Relaxed point defects in KHoO2 (R-3m)

Each is one defect in a periodic cell, named by the atoms that it adds and removes. Nearby atoms may have rearranged, and its site needn't be the most stable one. Unless it was free, the lattice is the bulk crystal's, which may come from another functional.

Sr in place of one K atom (Ho16K15O32Sr, charge +1), loosely relaxed in HSE06:
64
Lattice="6.8589 -3.96 -6.1884 0 7.92 -6.1884 6.8589 3.96 6.1884" pbc="T T T"
O 5.217 4.914 -10.556
O 6.861 2.048 -10.544
O 8.524 4.922 -10.543
O 6.862 3.963 -8.197
Sr 6.862 -3.954 -6.186
K 5.101 -0.91 -6.191
K 3.433 1.984 -6.192
K 6.862 2.002 -6.2
K 1.76 4.877 -6.188
K 5.163 4.944 -6.203
K 8.561 4.945 -6.203
O 3.41 -0.005 -4.2
O 6.862 0.014 -4.238
O 10.313 -0.005 -4.197
O 1.699 2.957 -4.2
O 5.143 2.973 -4.231
O 8.582 2.972 -4.233
O 12.024 2.959 -4.199
O 3.444 5.936 -4.237
O 6.861 5.946 -4.231
O 10.281 5.939 -4.238
O 5.153 8.938 -4.198
O 8.572 8.937 -4.202
Ho 6.859 -1.964 -3.115
Ho 1.726 1.002 -3.081
Ho 5.153 1.003 -3.098
Ho 8.567 1.004 -3.098
Ho 11.998 0.999 -3.08
Ho 0.003 3.964 -3.097
Ho 3.441 3.964 -3.096
Ho 6.864 3.961 -3.097
Ho 10.281 3.964 -3.095
Ho 1.728 6.928 -3.114
Ho 5.151 6.925 -3.097
Ho 8.572 6.925 -3.098
Ho 11.994 6.93 -3.115
Ho 6.863 9.891 -3.079
O 5.148 -1.011 -1.997
O 8.573 -1.009 -1.997
O 3.444 1.988 -1.959
O 6.86 1.98 -1.961
O 10.281 1.99 -1.96
O 1.698 4.969 -1.995
O 5.145 4.955 -1.965
O 8.579 4.957 -1.962
O 12.026 4.97 -1.996
O 3.409 7.932 -1.994
O 6.862 7.912 -1.958
O 10.313 7.933 -1.995
K 3.52 0.007 0.001
K 6.861 0.002 -0.005
K 10.203 0.005 -0.003
K 1.763 3.05 -0.004
K 5.162 2.985 0.007
K 8.56 2.983 0.005
K 3.433 5.942 -0.004
K 6.86 5.925 0.007
K 5.102 8.836 -0.004
O 6.863 3.962 2.003
Ho 3.431 1.982 3.092
Ho 10.283 1.986 3.096
O 5.2 3.003 4.348
O 8.541 2.996 4.339
O 6.862 5.887 4.346

Sr in place of one K atom (Ho16K15O32Sr, atomic moments summing to 0.6 μB), relaxed in HSE06:
64
Lattice="6.8589 -3.96 -6.1884 0 7.92 -6.1884 6.8589 3.96 6.1884" pbc="T T T"
O 6.923 2.002 -10.509
O 8.532 4.926 -10.487
O 5.191 4.997 -10.502
O 6.852 3.96 -8.2
K 5.102 -0.909 -6.192
K 3.433 1.984 -6.191
K 6.856 1.996 -6.214
K 1.764 4.875 -6.191
K 5.154 4.943 -6.212
K 8.566 4.947 -6.202
O 3.41 0.007 -4.186
O 6.86 0.018 -4.23
O 10.301 -0.003 -4.212
O 1.708 2.951 -4.182
O 5.148 2.974 -4.24
O 8.575 2.973 -4.233
O 12.017 2.966 -4.229
O 3.443 5.934 -4.23
O 6.863 5.942 -4.234
O 10.251 5.921 -4.236
O 5.146 8.925 -4.209
O 8.576 8.924 -4.227
Ho 12.003 6.931 -3.19
Ho 3.431 -1.976 -3.097
Ho 6.86 -1.965 -3.105
Ho 5.149 1.001 -3.094
Ho 8.573 1 -3.096
Ho 11.997 1 -3.089
Ho 0.002 3.965 -3.098
Ho 3.44 3.962 -3.095
Ho 6.861 3.965 -3.098
Ho 10.285 3.966 -3.102
Ho 1.725 6.926 -3.104
Ho 5.152 6.926 -3.1
Ho 8.574 6.927 -3.1
Ho 6.866 9.892 -3.091
Ho 1.723 0.993 -3.004
O 5.149 -0.997 -1.969
O 8.578 -0.997 -1.985
O 3.472 2.007 -1.958
O 6.863 1.987 -1.963
O 10.28 1.994 -1.965
O 1.708 4.959 -1.967
O 5.149 4.954 -1.962
O 8.577 4.953 -1.957
O 12.015 4.975 -2.011
O 3.424 7.931 -1.985
O 6.863 7.91 -1.964
O 10.315 7.921 -2.01
Sr 0 0.004 -0.004
K 3.474 0.008 -0.001
K 6.862 0.005 -0.003
K 10.251 -0.001 -0.007
K 1.74 3.004 0.001
K 5.159 2.98 0.007
K 8.57 2.986 0.019
K 3.432 5.944 -0.004
K 6.869 5.931 0.017
K 5.125 8.884 -0.005
O 6.87 3.968 2.006
Ho 3.431 1.985 3.09
O 8.532 2.93 4.309
O 5.192 2.999 4.291
O 6.802 5.927 4.311

Sr in place of one K atom (Ho16K15O32Sr, charge -1, atomic moments summing to 1.3 μB), relaxed in HSE06:
64
Lattice="6.8589 -3.96 -6.1884 0 7.92 -6.1884 6.8589 3.96 6.1884" pbc="T T T"
O 6.862 1.972 -10.472
O 5.182 4.992 -10.452
O 8.541 4.992 -10.45
O 6.862 3.959 -8.188
K 3.433 1.984 -6.189
K 6.863 1.993 -6.223
K 1.747 4.92 -6.194
K 5.15 4.946 -6.209
K 8.574 4.945 -6.21
K 11.98 4.921 -6.195
O 3.426 0 -4.201
O 6.861 0.014 -4.23
O 10.298 0.002 -4.201
O 1.714 2.964 -4.215
O 5.152 2.975 -4.239
O 8.573 2.974 -4.241
O 12.008 2.962 -4.217
O 3.471 5.919 -4.229
O 6.862 5.936 -4.233
O 10.253 5.919 -4.232
O 5.143 8.912 -4.239
O 8.579 8.911 -4.241
Ho 1.719 6.933 -3.164
Ho 12.003 6.934 -3.165
Ho 3.432 -1.978 -3.097
Ho 6.861 -1.97 -3.092
Ho 5.147 0.994 -3.094
Ho 8.575 0.995 -3.093
Ho 0.002 3.965 -3.097
Ho 3.434 3.961 -3.099
Ho 6.863 3.963 -3.097
Ho 10.29 3.964 -3.098
Ho 5.151 6.934 -3.102
Ho 8.576 6.934 -3.102
Ho 1.725 0.994 -3.031
Ho 12.001 0.995 -3.032
O 5.146 -0.984 -1.955
O 8.578 -0.984 -1.955
O 3.472 2.008 -1.961
O 6.862 1.99 -1.961
O 10.253 2.008 -1.964
O 1.717 4.965 -1.979
O 5.151 4.953 -1.955
O 8.574 4.954 -1.956
O 12.007 4.965 -1.98
O 3.425 7.923 -1.995
O 6.863 7.913 -1.963
O 10.299 7.924 -1.994
Sr 0.003 0.004 -0.002
K 3.456 0.003 -0.004
K 6.862 0.004 -0.002
K 10.268 0.004 -0.004
K 1.743 3.006 -0.001
K 5.151 2.982 0.015
K 8.573 2.983 0.014
K 11.979 3.008 -0.002
K 3.433 5.943 -0.003
K 6.862 5.933 0.028
O 6.861 3.968 1.996
Ho 3.432 1.984 3.092
Ho 6.863 1.975 3.084
O 5.185 2.937 4.254
O 8.541 2.936 4.255
O 6.862 5.955 4.273

Sr in place of one K atom (Ho16K15O32Sr, charge -3), relaxed in HSE06:
64
Lattice="6.8589 -3.96 -6.1884 0 7.92 -6.1884 6.8589 3.96 6.1884" pbc="T T T"
O 6.859 1.979 -10.517
O 5.154 4.952 -10.524
O 8.566 4.953 -10.521
O 6.859 3.961 -8.224
K 6.857 1.993 -6.231
K 5.152 4.945 -6.233
K 8.565 4.947 -6.232
O 5.155 2.976 -4.255
O 8.566 2.974 -4.258
O 6.859 5.926 -4.252
O 8.576 8.914 -4.25
O 3.423 -0.006 -4.24
O 6.861 0.026 -4.235
O 10.297 -0.006 -4.238
O 1.706 2.964 -4.242
O 12.014 2.963 -4.24
O 3.465 5.917 -4.238
O 10.259 5.918 -4.238
O 5.143 8.915 -4.249
Ho 6.858 -1.976 -3.154
Ho 1.721 6.928 -3.172
Ho 11.997 6.929 -3.169
Ho 5.141 0.984 -3.103
Ho 8.575 0.985 -3.102
Ho 3.426 3.959 -3.106
Ho 6.861 3.959 -3.107
Ho 10.293 3.962 -3.104
Ho 5.142 6.935 -3.109
Ho 8.578 6.936 -3.108
Ho 6.863 9.898 -3.058
Ho 1.718 0.987 -3.044
Ho 12.002 0.989 -3.041
O 5.143 -0.996 -1.964
O 8.573 -0.995 -1.963
O 3.457 2.001 -1.975
O 6.859 1.995 -1.959
O 10.257 2.002 -1.977
O 5.154 4.944 -1.955
O 8.564 4.944 -1.956
O 1.705 4.957 -1.973
O 12.01 4.957 -1.969
O 3.42 7.926 -1.974
O 6.858 7.895 -1.978
O 10.296 7.924 -1.971
K 3.452 -0.004 -0.013
K 6.859 0 -0.013
K 10.268 0.001 -0.012
K 1.727 2.99 -0.011
K 5.153 2.971 0.018
K 8.567 2.973 0.02
K 11.989 2.989 -0.01
K 3.431 5.939 -0.014
K 6.862 5.928 0.018
K 10.288 5.939 -0.011
K 5.129 8.891 -0.013
K 8.591 8.892 -0.014
O 6.86 3.958 2.005
Ho 3.427 1.979 3.081
Ho 10.29 1.978 3.08
Ho 6.858 7.923 3.08
O 5.158 2.968 4.308
O 8.56 2.97 4.312
O 6.86 5.938 4.306
Sr 6.86 3.961 6.171

Sr in place of one K atom (Ho16K15O32Sr, charge -2, atomic moments summing to 0.6 μB), relaxed in HSE06:
64
Lattice="6.8589 -3.96 -6.1884 0 7.92 -6.1884 6.8589 3.96 6.1884" pbc="T T T"
O 6.865 1.977 -10.463
O 5.14 4.964 -10.453
O 8.582 4.958 -10.454
O 6.861 3.966 -8.205
K 6.86 1.992 -6.236
K 1.728 4.947 -6.202
K 5.151 4.954 -6.235
K 8.57 4.956 -6.234
O 5.157 2.98 -4.252
O 8.565 2.98 -4.253
O 6.861 5.932 -4.252
O 3.435 0.009 -4.237
O 10.289 0.007 -4.237
O 6.863 0.053 -4.239
O 1.723 2.975 -4.232
O 12.003 2.977 -4.233
O 3.473 5.921 -4.237
O 10.25 5.92 -4.238
O 5.147 8.91 -4.231
O 8.574 8.908 -4.233
Ho 6.861 -1.967 -3.161
Ho 1.725 6.934 -3.159
Ho 11.998 6.936 -3.164
Ho 5.149 0.994 -3.102
Ho 8.576 0.996 -3.103
Ho 0.005 3.963 -3.104
Ho 3.436 3.966 -3.104
Ho 6.861 3.965 -3.106
Ho 10.286 3.965 -3.104
Ho 5.147 6.933 -3.107
Ho 8.577 6.933 -3.107
Ho 1.724 0.997 -3.048
Ho 11.999 1 -3.049
Ho 6.863 9.898 -3.048
O 5.15 -0.98 -1.975
O 8.574 -0.979 -1.976
O 3.474 2.009 -1.972
O 6.863 1.999 -1.955
O 10.249 2.01 -1.971
O 8.564 4.949 -1.955
O 1.72 4.956 -1.976
O 5.159 4.95 -1.954
O 12.002 4.956 -1.98
O 3.435 7.923 -1.972
O 6.861 7.876 -1.971
O 10.288 7.921 -1.972
K 3.456 0.004 -0.012
K 6.862 0.007 -0.01
K 10.27 0.006 -0.008
K 1.725 2.984 -0.011
K 5.153 2.975 0.027
K 8.573 2.976 0.029
K 11.996 2.985 -0.01
K 3.433 5.946 -0.01
K 6.864 5.94 0.028
K 10.292 5.946 -0.013
K 5.141 8.911 -0.012
O 6.861 3.964 1.996
Ho 3.428 1.984 3.082
Ho 10.292 1.985 3.084
O 5.136 2.971 4.237
O 8.585 2.97 4.241
O 6.86 5.953 4.255
Sr 6.858 3.962 6.177

W in place of one Ho atom (Ho15K16O32W, charge +3), loosely relaxed in r2SCAN:
64
Lattice="6.8589 -3.96 -6.1884 0 7.92 -6.1884 6.8589 3.96 6.1884" pbc="T T T"
O 6.858 1.973 -10.401
O 5.138 4.949 -10.4
O 8.576 4.95 -10.399
Ho 5.152 2.972 -9.295
Ho 8.562 2.973 -9.294
Ho 6.856 5.925 -9.295
O 6.856 3.957 -8.141
K 6.857 1.962 -6.22
K 5.129 4.951 -6.22
K 8.584 4.952 -6.222
K 3.39 7.917 -6.191
K 6.856 7.913 -6.192
O 3.471 0.028 -4.237
O 6.857 0.046 -4.204
O 10.246 0.029 -4.237
O 1.762 2.988 -4.237
O 11.953 2.987 -4.24
O 5.434 3.136 -4.159
O 8.28 3.137 -4.157
O 6.858 5.602 -4.161
O 3.47 5.913 -4.204
O 10.243 5.913 -4.207
O 5.151 8.854 -4.237
O 8.566 8.852 -4.241
Ho 5.119 0.945 -3.098
Ho 8.596 0.944 -3.1
Ho 3.38 3.957 -3.099
W 6.855 3.96 -3.099
Ho 10.338 3.961 -3.099
Ho 13.714 3.96 -3.096
Ho 5.119 6.968 -3.098
Ho 8.598 6.969 -3.098
Ho 3.428 9.896 -3.095
Ho 10.286 9.896 -3.096
O 5.149 -0.939 -1.955
O 8.563 -0.939 -1.957
O 3.472 2.004 -1.99
O 10.241 2.005 -1.993
O 6.857 2.316 -2.037
O 5.434 4.78 -2.034
O 8.281 4.778 -2.038
O 1.764 4.928 -1.956
O 11.951 4.93 -1.954
O 3.47 7.882 -1.956
O 6.858 7.864 -1.991
O 10.245 7.882 -1.956
K 10.325 -0.002 -0.007
K 1.694 2.935 -0.003
K 12.019 2.934 -0.005
K 5.131 2.959 0.025
K 8.583 2.959 0.027
K 3.426 5.936 0
K 6.859 5.95 0.028
K 10.288 5.937 0.002
K 5.162 8.94 -0.005
K 8.553 8.939 -0.005
O 6.857 3.957 1.95
Ho 6.861 1.985 3.102
Ho 5.152 4.945 3.101
Ho 8.565 4.943 3.099
O 5.141 2.965 4.203
O 8.576 2.966 4.205
O 6.858 5.943 4.204
K 6.857 3.957 6.185

W in place of one Ho atom (Ho15K16O32W, charge +1, atomic moments summing to 1.9 μB), loosely relaxed in r2SCAN:
64
Lattice="6.8589 -3.96 -6.1884 0 7.92 -6.1884 6.8589 3.96 6.1884" pbc="T T T"
O 6.861 1.978 -10.417
O 5.144 4.95 -10.416
O 8.577 4.95 -10.411
Ho 5.147 2.969 -9.285
O 6.863 3.961 -8.143
K 8.556 -1.003 -6.195
K 6.848 2.014 -6.163
K 5.168 4.92 -6.162
K 8.562 4.94 -6.182
K 3.413 7.909 -6.195
K 6.856 7.916 -6.192
O 3.44 0.012 -4.242
O 6.86 0.021 -4.224
O 10.257 0.023 -4.241
O 1.73 2.969 -4.241
O 5.228 3.017 -4.187
O 11.977 2.971 -4.243
O 8.417 3.078 -4.164
O 6.876 5.74 -4.165
O 3.448 5.928 -4.227
O 10.279 5.933 -4.237
O 5.15 8.87 -4.241
O 8.564 8.883 -4.244
Ho 6.854 -1.983 -3.098
Ho 5.13 0.991 -3.111
Ho 8.572 0.988 -3.096
Ho 3.429 3.947 -3.111
W 6.858 3.957 -3.098
Ho 10.287 3.973 -3.084
Ho 1.712 6.923 -3.097
Ho 5.141 6.924 -3.098
Ho 8.588 6.923 -3.085
Ho 10.287 9.896 -3.097
O 5.151 -0.969 -1.95
O 8.563 -0.955 -1.952
O 3.437 1.984 -1.961
O 10.267 1.989 -1.971
O 6.839 2.174 -2.03
O 5.299 4.834 -2.031
O 1.738 4.943 -1.951
O 8.486 4.897 -2.008
O 3.458 7.891 -1.953
O 6.855 7.892 -1.972
O 10.276 7.902 -1.951
O 11.983 4.947 -1.95
K 10.302 0.006 -0.002
K 5.152 2.972 -0.013
K 8.546 2.993 -0.033
K 12.005 2.961 -0.004
K 3.428 5.936 -0.004
K 6.865 5.9 -0.031
K 10.284 5.936 -0.003
K 5.158 8.915 -0.001
K 8.567 8.911 -0.004
O 6.853 3.954 1.948
Ho 3.428 1.978 3.092
Ho 6.862 1.978 3.092
Ho 8.568 4.945 3.092
Ho 5.144 4.95 3.092
Ho 6.856 7.921 3.091
O 5.138 2.964 4.216
O 8.572 2.963 4.221
O 6.854 5.94 4.22
K 6.857 3.957 6.183

W in place of one Ho atom (Ho15K16O32W, charge -1, atomic moments summing to 1.9 μB), loosely relaxed in r2SCAN:
64
Lattice="6.8589 -3.96 -6.1884 0 7.92 -6.1884 6.8589 3.96 6.1884" pbc="T T T"
O 6.858 1.977 -10.434
O 5.141 4.949 -10.433
O 8.574 4.948 -10.434
Ho 6.858 5.939 -9.282
Ho 10.284 5.937 -9.284
O 6.857 3.959 -8.149
K 6.856 7.916 -6.191
K 6.86 2.058 -6.11
K 5.209 4.907 -6.114
K 8.509 4.906 -6.116
O 6.857 -0.007 -4.255
O 3.43 5.937 -4.257
O 10.285 5.938 -4.257
O 3.422 -0.002 -4.24
O 10.294 0 -4.24
O 1.713 2.958 -4.24
O 5.141 2.96 -4.227
O 8.573 2.961 -4.225
O 12.001 2.958 -4.241
O 6.858 5.907 -4.192
O 5.151 8.909 -4.24
O 8.565 8.908 -4.244
Ho 5.155 1.014 -3.104
Ho 8.559 1.013 -3.105
Ho 3.469 3.957 -3.097
W 6.858 3.957 -3.098
Ho 10.246 3.959 -3.099
Ho 1.716 6.923 -3.089
Ho 5.155 6.9 -3.09
Ho 8.561 6.901 -3.091
Ho 12 6.923 -3.09
Ho 6.861 9.893 -3.1
Ho 10.287 9.895 -3.096
O 5.151 -0.994 -1.953
O 8.562 -0.993 -1.952
O 6.857 2.007 -2.003
O 1.713 4.957 -1.954
O 5.142 4.952 -1.97
O 8.574 4.954 -1.969
O 12 4.959 -1.953
O 3.422 7.914 -1.954
O 10.294 7.913 -1.953
O 3.431 1.978 -1.938
O 10.283 1.979 -1.939
O 6.858 7.919 -1.94
K 5.206 3.009 -0.078
K 8.506 3.008 -0.08
K 6.855 5.856 -0.083
K 3.449 -0.003 -0.003
K 10.266 -0.004 -0.006
K 1.723 2.992 -0.008
K 11.991 2.992 -0.009
K 3.428 5.936 -0.004
K 10.286 5.935 -0.002
K 5.133 8.881 0
K 8.581 8.881 0
O 6.858 3.955 1.957
Ho 5.14 4.954 3.085
Ho 8.575 4.952 3.084
Ho 6.856 7.92 3.091
O 5.141 2.965 4.235
O 8.575 2.966 4.238
O 6.858 5.94 4.237
K 6.856 3.956 6.183

W in place of one Ho atom (Ho15K16O32W, charge -3), loosely relaxed in r2SCAN:
64
Lattice="6.8589 -3.96 -6.1884 0 7.92 -6.1884 6.8589 3.96 6.1884" pbc="T T T"
O 6.86 1.966 -10.461
O 5.136 4.958 -10.465
O 8.585 4.959 -10.466
O 6.86 3.96 -8.183
K 6.861 2.064 -6.128
K 5.217 4.908 -6.127
K 8.505 4.909 -6.128
O 5.066 2.926 -4.368
O 8.65 2.928 -4.367
O 6.86 6.028 -4.374
O 6.861 0.004 -4.278
O 3.434 5.937 -4.279
O 10.286 5.936 -4.276
O 3.411 -0.001 -4.24
O 10.306 -0.003 -4.24
O 1.703 2.949 -4.241
O 12.018 2.95 -4.24
O 5.152 8.928 -4.24
O 8.566 8.93 -4.236
Ho 3.432 -1.978 -3.1
Ho 6.86 -1.959 -3.105
Ho 1.741 1 -3.105
Ho 11.977 0.999 -3.108
Ho 5.216 1.109 -3.108
Ho 8.504 1.11 -3.108
Ho 3.56 3.962 -3.11
W 6.858 3.961 -3.1
Ho 10.158 3.958 -3.11
Ho 5.214 6.808 -3.112
Ho 8.504 6.807 -3.112
Ho 1.735 6.924 -3.108
Ho 11.985 6.925 -3.107
Ho 6.855 9.872 -3.111
O 5.159 -1.006 -1.974
O 8.562 -1.006 -1.975
O 1.707 4.974 -1.973
O 12.013 4.972 -1.976
O 3.411 7.916 -1.974
O 10.306 7.917 -1.975
O 3.441 1.986 -1.939
O 10.279 1.984 -1.937
O 6.859 7.91 -1.94
O 6.859 1.886 -1.84
O 5.062 4.995 -1.844
O 8.658 4.995 -1.844
K 5.217 3.013 -0.079
K 8.499 3.013 -0.081
K 6.858 5.854 -0.082
K 3.491 0.001 -0.015
K 6.86 -0.004 -0.01
K 10.226 0.001 -0.012
K 1.746 3.023 -0.019
K 11.973 3.023 -0.017
K 3.426 5.942 -0.011
K 10.293 5.942 -0.014
K 5.117 8.854 -0.012
K 8.602 8.855 -0.011
O 6.86 3.962 1.978
Ho 3.431 1.98 3.087
Ho 6.862 7.917 3.089
O 6.857 5.942 4.249
O 5.139 2.966 4.254
O 8.576 2.964 4.25
K 6.86 3.959 6.178

W in place of one Ho atom (Ho15K16O32W, charge -2, atomic moments summing to 0.9 μB), loosely relaxed in r2SCAN:
64
Lattice="6.8589 -3.96 -6.1884 0 7.92 -6.1884 6.8589 3.96 6.1884" pbc="T T T"
O 6.86 1.97 -10.44
O 8.58 4.95 -10.445
O 5.138 4.953 -10.441
O 6.862 3.956 -8.173
K 3.471 7.916 -6.188
K 6.857 7.916 -6.192
K 10.243 7.916 -6.19
K 6.861 2.037 -6.141
K 5.204 4.914 -6.141
K 8.524 4.916 -6.143
O 8.633 2.934 -4.363
O 6.856 0.008 -4.251
O 5.124 2.928 -4.313
O 3.452 5.923 -4.257
O 10.279 5.933 -4.25
O 6.883 5.974 -4.318
O 3.415 0.002 -4.233
O 10.294 -0.001 -4.23
O 1.715 2.952 -4.237
O 12.006 2.958 -4.231
O 5.153 8.91 -4.235
O 8.563 8.919 -4.229
Ho 6.868 -1.965 -3.099
Ho 1.723 1.004 -3.095
Ho 11.968 1.004 -3.103
Ho 5.18 1.055 -3.097
Ho 8.511 1.104 -3.106
Ho 3.55 3.956 -3.087
W 6.856 3.957 -3.099
Ho 10.164 3.95 -3.108
Ho 5.209 6.815 -3.088
Ho 1.746 6.914 -3.095
Ho 8.532 6.858 -3.099
Ho 11.991 6.915 -3.099
Ho 6.842 9.88 -3.099
O 5.152 -1.002 -1.963
O 8.563 -0.996 -1.963
O 1.711 4.959 -1.966
O 12.002 4.96 -1.965
O 3.421 7.915 -1.965
O 10.297 7.917 -1.964
O 6.831 1.939 -1.879
O 3.437 1.978 -1.941
O 10.265 1.99 -1.932
O 8.59 4.984 -1.885
O 6.862 7.91 -1.942
O 5.079 4.981 -1.834
K 5.192 2.999 -0.052
K 8.51 3 -0.053
K 6.853 5.877 -0.055
K 1.737 3.01 -0.005
K 11.98 3.006 -0.007
K 3.426 5.936 -0.003
K 10.287 5.936 -0.007
K 5.12 8.864 -0.003
K 8.592 8.869 0.003
K 6.857 11.874 0.001
O 6.853 3.961 1.979
Ho 3.432 1.977 3.091
Ho 10.287 1.981 3.09
Ho 6.86 7.911 3.092
O 8.573 2.963 4.246
O 5.137 2.97 4.253
O 6.852 5.938 4.251

W in place of one Ho atom (Ho15K16O32W, atomic moments summing to 2.8 μB), loosely relaxed in r2SCAN:
64
Lattice="6.8589 -3.96 -6.1884 0 7.92 -6.1884 6.8589 3.96 6.1884" pbc="T T T"
O 6.858 1.977 -10.428
O 5.141 4.946 -10.425
O 8.575 4.947 -10.423
O 6.857 3.957 -8.148
K 6.857 7.916 -6.192
K 6.859 2.023 -6.144
K 5.184 4.925 -6.144
K 8.532 4.924 -6.146
O 3.432 0.009 -4.243
O 6.859 0.007 -4.24
O 10.283 0.01 -4.243
O 1.723 2.964 -4.241
O 5.202 3 -4.204
O 8.513 3.001 -4.204
O 11.992 2.962 -4.241
O 3.437 5.933 -4.241
O 6.857 5.869 -4.204
O 10.278 5.933 -4.241
O 5.151 8.897 -4.24
O 8.564 8.899 -4.241
Ho 6.856 -1.979 -3.097
Ho 1.716 0.987 -3.096
Ho 5.154 1.001 -3.097
Ho 8.562 1.003 -3.096
Ho 3.446 3.961 -3.098
W 6.858 3.956 -3.098
Ho 10.268 3.96 -3.099
Ho 1.716 6.922 -3.095
Ho 5.15 6.908 -3.095
Ho 8.564 6.909 -3.097
Ho 11.999 6.922 -3.096
O 5.15 -0.986 -1.951
O 8.564 -0.985 -1.953
O 3.438 1.985 -1.958
O 6.856 2.045 -1.99
O 10.278 1.984 -1.958
O 5.203 4.911 -1.99
O 8.512 4.912 -1.991
O 3.43 7.909 -1.954
O 6.857 7.909 -1.959
O 10.284 7.908 -1.953
O 1.723 4.949 -1.949
O 11.99 4.949 -1.949
K 6.855 5.893 -0.052
K 3.435 -0.002 -0.005
K 10.279 -0.002 -0.005
K 1.717 2.971 -0.003
K 5.181 2.988 -0.047
K 8.531 2.987 -0.049
K 11.997 2.971 -0.002
K 3.428 5.937 -0.006
K 10.285 5.936 -0.005
K 5.139 8.898 -0.003
K 8.575 8.899 -0.003
O 6.859 3.96 1.951
Ho 3.43 1.981 3.091
Ho 6.858 1.98 3.091
Ho 10.288 1.979 3.09
Ho 5.141 4.945 3.092
Ho 6.857 7.923 3.09
O 5.141 2.965 4.234
O 8.575 2.965 4.232
O 6.857 5.943 4.228
K 6.858 3.958 6.183

W in place of one Ho atom (Ho31K32O64W, charge +2, atomic moments summing to 1 μB), relaxed in r2SCAN:
128
Lattice="-13.7178 0 0 -6.8589 -11.88 0 -6.8589 -3.96 12.3767" pbc="T T T"
K -20.576 -11.879 0.015
K -17.158 -11.877 0.02
K -13.716 -11.875 0.039
K -10.276 -11.876 0.02
K -18.865 -8.92 0.02
K -15.421 -8.902 0.021
K -12.014 -8.901 0.02
K -8.569 -8.92 0.02
K -13.717 -5.955 0.019
K -17.143 -5.941 0.038
K -10.289 -5.94 0.038
K -6.858 -5.943 0.017
K -15.423 -2.961 0.021
K -12.01 -2.961 0.02
K -8.576 -2.967 0.017
K -5.139 -2.967 0.017
O -15.431 -10.889 1.943
O -12.004 -10.889 1.943
O -17.146 -7.919 1.944
O -13.718 -7.92 1.948
O -10.289 -7.919 1.943
O -6.859 -7.919 1.949
O -15.432 -4.951 1.943
O -12.003 -4.951 1.943
O -8.574 -4.95 1.945
O -5.143 -4.95 1.945
O -10.288 -1.98 1.949
O -6.859 -1.978 1.945
O -3.43 -1.98 1.949
O -18.862 -10.889 1.95
O -8.573 -10.889 1.951
O -13.717 -1.979 1.951
Ho -17.147 -9.899 3.094
Ho -13.718 -9.9 3.098
Ho -10.288 -9.899 3.094
Ho -6.859 -9.899 3.089
Ho -15.433 -6.929 3.098
Ho -12.003 -6.929 3.098
Ho -8.573 -6.929 3.094
Ho -5.144 -6.929 3.094
Ho -13.718 -3.96 3.094
Ho -10.288 -3.96 3.093
Ho -6.859 -3.96 3.094
Ho -3.43 -3.96 3.094
Ho -12.002 -0.99 3.089
Ho -8.573 -0.99 3.093
Ho -5.144 -0.99 3.094
Ho -1.714 -0.99 3.089
O -20.576 -11.879 4.24
O -17.148 -11.88 4.244
O -13.718 -11.88 4.238
O -10.287 -11.88 4.244
O -18.863 -8.91 4.244
O -15.432 -8.91 4.237
O -12.003 -8.91 4.237
O -8.573 -8.91 4.245
O -17.148 -5.939 4.238
O -13.718 -5.94 4.237
O -10.288 -5.939 4.238
O -6.859 -5.941 4.242
O -15.433 -2.968 4.244
O -12.003 -2.968 4.244
O -8.575 -2.969 4.242
O -5.143 -2.969 4.243
K -6.86 -7.924 6.149
K -10.292 -1.978 6.149
K -3.428 -1.979 6.149
K -20.578 -13.845 6.169
K -22.281 -10.898 6.168
K -18.874 -10.897 6.167
K -15.429 -10.879 6.167
K -12.008 -10.879 6.167
K -17.136 -7.922 6.168
K -13.718 -7.92 6.173
K -10.301 -7.923 6.167
K -15.425 -4.958 6.167
K -12.012 -4.958 6.167
K -8.578 -4.952 6.17
K -5.141 -4.952 6.171
K -6.86 -1.976 6.171
O -15.471 -12.856 8.147
O -11.965 -12.856 8.148
O -18.869 -6.971 8.147
O -8.567 -6.971 8.148
O -6.859 -3.96 8.148
O -17.116 -3.933 8.147
O -10.32 -3.933 8.147
O -22.085 -12.75 8.24
O -19.07 -12.748 8.241
O -20.576 -10.15 8.244
O -17.176 -9.916 8.164
O -13.717 -9.905 8.161
O -10.259 -9.916 8.165
O -15.437 -6.926 8.161
O -11.998 -6.927 8.161
O -13.718 -3.925 8.165
W -20.576 -11.879 9.282
Ho -17.124 -11.879 9.282
Ho -13.718 -11.879 9.282
Ho -10.311 -11.88 9.282
Ho -18.848 -8.89 9.284
Ho -15.427 -8.907 9.28
Ho -12.007 -8.907 9.28
Ho -8.587 -8.89 9.284
Ho -17.147 -5.94 9.282
Ho -13.718 -5.943 9.28
Ho -10.288 -5.939 9.282
Ho -6.859 -5.936 9.284
Ho -15.446 -2.989 9.28
Ho -11.99 -2.989 9.28
Ho -8.569 -2.971 9.284
Ho -5.148 -2.972 9.285
O -20.577 -13.609 10.321
O -22.083 -11.011 10.323
O -19.068 -11.009 10.324
O -13.718 -13.855 10.403
O -23.977 -13.843 10.401
O -17.176 -13.842 10.399
O -15.47 -10.902 10.417
O -11.964 -10.903 10.417
O -20.576 -7.955 10.399
O -17.178 -7.946 10.417
O -13.717 -7.919 10.416
O -10.256 -7.946 10.417
O -18.858 -4.953 10.403
O -8.578 -4.952 10.403
O -15.425 -4.908 10.417
O -12.01 -4.908 10.417
